Relaxed structures: P4/nmm NdOCl(001) on F-43m ZnTe(100)

5 cells of NdOCl(001) on 4 of ZnTe(100), with [2-10] along [01-1]; the film is strained by −4.5% and −4.5% in the plane and +5.6% along its normal. The learned potential PET-MAD placed the film on the substrate, for up to three pairs of terminations. DFT then relaxed up to 6 Å on each side of the interface, with the rest of the substrate held and the rest of the film rigid, and the same atoms of each slab alone.

The strained slab of P4/nmm NdOCl(001) alone (30 Cl, 30 Nd and 30 O atoms), relaxed in r2SCAN+rVV10:
90
Lattice="0 8.606 0 -8.606 0 0 0 0 33.6" pbc="T T F"
Cl -6.801 0.865 6.929
Cl -3.358 2.586 6.929
Cl -8.522 4.307 6.929
Cl -5.079 6.028 6.929
Cl -1.637 7.75 6.929
Nd -4.219 0.004 8.401
Nd -0.776 1.725 8.401
Nd -5.94 3.447 8.401
Nd -2.498 5.168 8.401
Nd -7.661 6.889 8.401
O -8.522 0.004 9.663
O -2.498 0.865 9.663
O -5.08 1.725 9.663
O -7.661 2.586 9.663
O -1.637 3.446 9.663
O -4.219 4.307 9.663
O -6.801 5.168 9.663
O -0.776 6.028 9.663
O -3.358 6.889 9.663
O -5.94 7.75 9.663
Nd -6.801 0.865 10.926
Nd -3.358 2.586 10.926
Nd -8.522 4.307 10.926
Nd -5.08 6.028 10.926
Nd -1.637 7.75 10.926
Cl -4.219 0.004 12.323
Cl -0.777 1.725 12.323
Cl -5.94 3.446 12.323
Cl -2.498 5.168 12.323
Cl -7.662 6.889 12.323
Cl -6.8 0.867 14.133
Cl -3.358 2.588 14.133
Cl -8.521 4.309 14.133
Cl -5.079 6.03 14.133
Cl -1.637 7.751 14.133
Nd -4.22 0.006 15.525
Nd -0.778 1.727 15.525
Nd -5.941 3.448 15.525
Nd -2.499 5.169 15.525
Nd -7.662 6.89 15.525
O -8.523 0.005 16.8
O -2.499 0.866 16.798
O -5.081 1.726 16.8
O -7.663 2.587 16.798
O -1.639 3.448 16.8
O -4.22 4.308 16.798
O -6.802 5.169 16.8
O -0.778 6.029 16.798
O -3.36 6.89 16.8
O -5.942 7.751 16.798
Nd -6.801 0.867 18.071
Nd -3.359 2.588 18.071
Nd -8.523 4.309 18.071
Nd -5.08 6.03 18.071
Nd -1.638 7.751 18.071
Cl -4.219 0.004 19.466
Cl -0.777 1.725 19.466
Cl -5.94 3.446 19.466
Cl -2.498 5.168 19.466
Cl -7.662 6.889 19.466
Cl -6.8 0.867 21.276
Cl -3.358 2.588 21.276
Cl -8.521 4.309 21.276
Cl -5.079 6.03 21.276
Cl -1.637 7.751 21.276
Nd -4.219 0.007 22.725
Nd -0.776 1.728 22.725
Nd -5.94 3.449 22.725
Nd -2.498 5.17 22.725
Nd -7.661 6.892 22.725
O -8.518 0.006 24.041
O -2.495 0.867 24.038
O -5.075 1.727 24.041
O -7.659 2.588 24.038
O -1.633 3.448 24.041
O -4.216 4.309 24.038
O -6.797 5.17 24.041
O -0.774 6.03 24.038
O -3.354 6.891 24.041
O -5.938 7.752 24.038
Nd -6.8 0.866 25.357
Nd -3.357 2.587 25.357
Nd -8.521 4.308 25.357
Nd -5.078 6.029 25.357
Nd -1.636 7.751 25.357
Cl -4.216 0.005 26.866
Cl -0.774 1.726 26.866
Cl -5.938 3.447 26.866
Cl -2.495 5.169 26.866
Cl -7.659 6.89 26.866

The interface (30 Cl, 30 Nd, 30 O, 24 Te and 24 Zn atoms), relaxed in r2SCAN+rVV10:
138
Lattice="0 8.606 0 -8.606 0 0 0 0 56" pbc="T T F"
Te -4.298 2.135 7.02
Te -8.601 6.438 7.02
Zn -5.872 2.158 8.947
Zn -1.569 6.461 8.947
Zn -2.727 2.161 8.952
Zn -7.03 6.464 8.952
Te -6.455 0.009 10.343
Te -2.15 0.004 10.341
Te -6.453 4.307 10.341
Te -2.152 4.312 10.343
Zn 0 0.021 11.881
Zn -8.605 4.281 11.879
Zn -4.303 4.324 11.881
Zn -4.302 8.584 11.879
Te -4.303 2.151 13.393
Te 0 2.151 13.393
Te -4.303 6.455 13.393
Te 0 6.455 13.393
Zn -6.455 2.151 14.914
Zn -2.151 2.151 14.914
Zn -6.455 6.455 14.914
Zn -2.151 6.455 14.914
Te -6.455 0 16.436
Te -2.151 0 16.436
Te -6.455 4.303 16.436
Te -2.151 4.303 16.436
Zn -4.303 0 17.957
Zn 0 0 17.957
Zn -4.303 4.303 17.957
Zn 0 4.303 17.957
Te -4.303 2.151 19.478
Te 0 2.151 19.478
Te -4.303 6.455 19.478
Te 0 6.455 19.478
Zn -2.174 2.143 20.993
Zn -6.433 2.151 20.996
Zn -6.475 6.447 20.998
Zn -2.135 6.439 20.982
Te -6.419 4.298 22.54
Te -2.126 4.298 22.521
Te -6.471 8.602 22.529
Te -2.192 8.584 22.508
Zn -0.044 0.551 23.89
Zn -8.571 3.704 23.914
Zn -4.329 8.017 23.947
Zn -4.25 4.872 23.95
Te -0.109 2.115 25.812
Te -4.325 6.445 25.873
Cl -0.48 6.198 28.947
Cl -2.215 1.03 28.969
Cl -7.341 2.785 29.027
Cl -3.929 4.453 28.978
Cl -5.667 7.955 28.986
Nd -8.23 0.179 30.436
Nd -4.788 1.902 30.444
Nd -1.346 3.622 30.433
Nd -6.511 5.343 30.436
Nd -3.066 7.066 30.425
O -3.925 0.176 31.698
O -6.511 1.039 31.705
O -0.487 1.9 31.695
O -3.064 2.762 31.702
O -5.648 3.626 31.707
O -8.233 4.485 31.698
O -2.207 5.345 31.688
O -4.786 6.205 31.689
O -7.372 7.064 31.697
O -1.347 7.923 31.691
Nd -2.206 1.038 32.958
Nd -7.372 2.762 32.96
Nd -3.926 4.486 32.958
Nd -0.488 6.204 32.957
Nd -5.648 7.923 32.958
Cl -8.231 0.179 34.349
Cl -4.789 1.901 34.349
Cl -1.346 3.622 34.349
Cl -6.51 5.343 34.349
Cl -3.067 7.064 34.349
Cl -2.206 1.042 36.159
Cl -7.37 2.763 36.159
Cl -3.927 4.484 36.159
Cl -0.485 6.206 36.159
Cl -5.649 7.927 36.159
Nd -8.232 0.181 37.551
Nd -4.79 1.902 37.551
Nd -1.347 3.624 37.551
Nd -6.511 5.345 37.551
Nd -3.068 7.066 37.551
O -3.929 0.181 38.827
O -6.511 1.041 38.824
O -0.487 1.902 38.827
O -3.069 2.763 38.824
O -5.651 3.623 38.827
O -8.232 4.484 38.824
O -2.208 5.344 38.827
O -4.79 6.205 38.824
O -7.372 7.066 38.827
O -1.347 7.926 38.824
Nd -2.207 1.042 40.098
Nd -7.371 2.763 40.098
Nd -3.929 4.484 40.098
Nd -0.486 6.206 40.098
Nd -5.65 7.927 40.098
Cl -8.231 0.179 41.493
Cl -4.789 1.901 41.493
Cl -1.346 3.622 41.493
Cl -6.51 5.343 41.493
Cl -3.067 7.064 41.493
Cl -2.206 1.042 43.303
Cl -7.37 2.763 43.303
Cl -3.927 4.484 43.303
Cl -0.485 6.206 43.303
Cl -5.649 7.927 43.303
Nd -8.231 0.182 44.752
Nd -4.788 1.903 44.752
Nd -1.346 3.625 44.752
Nd -6.51 5.346 44.752
Nd -3.067 7.067 44.752
O -3.924 0.181 46.068
O -6.507 1.042 46.065
O -0.481 1.903 46.068
O -3.065 2.764 46.065
O -5.645 3.624 46.068
O -8.228 4.485 46.065
O -2.203 5.345 46.068
O -4.786 6.206 46.065
O -7.366 7.066 46.068
O -1.343 7.927 46.065
Nd -2.205 1.041 47.384
Nd -7.369 2.763 47.384
Nd -3.927 4.484 47.384
Nd -0.484 6.205 47.384
Nd -5.648 7.926 47.384
Cl -8.228 0.181 48.892
Cl -4.786 1.902 48.892
Cl -1.343 3.623 48.892
Cl -6.507 5.344 48.892
Cl -3.065 7.065 48.892
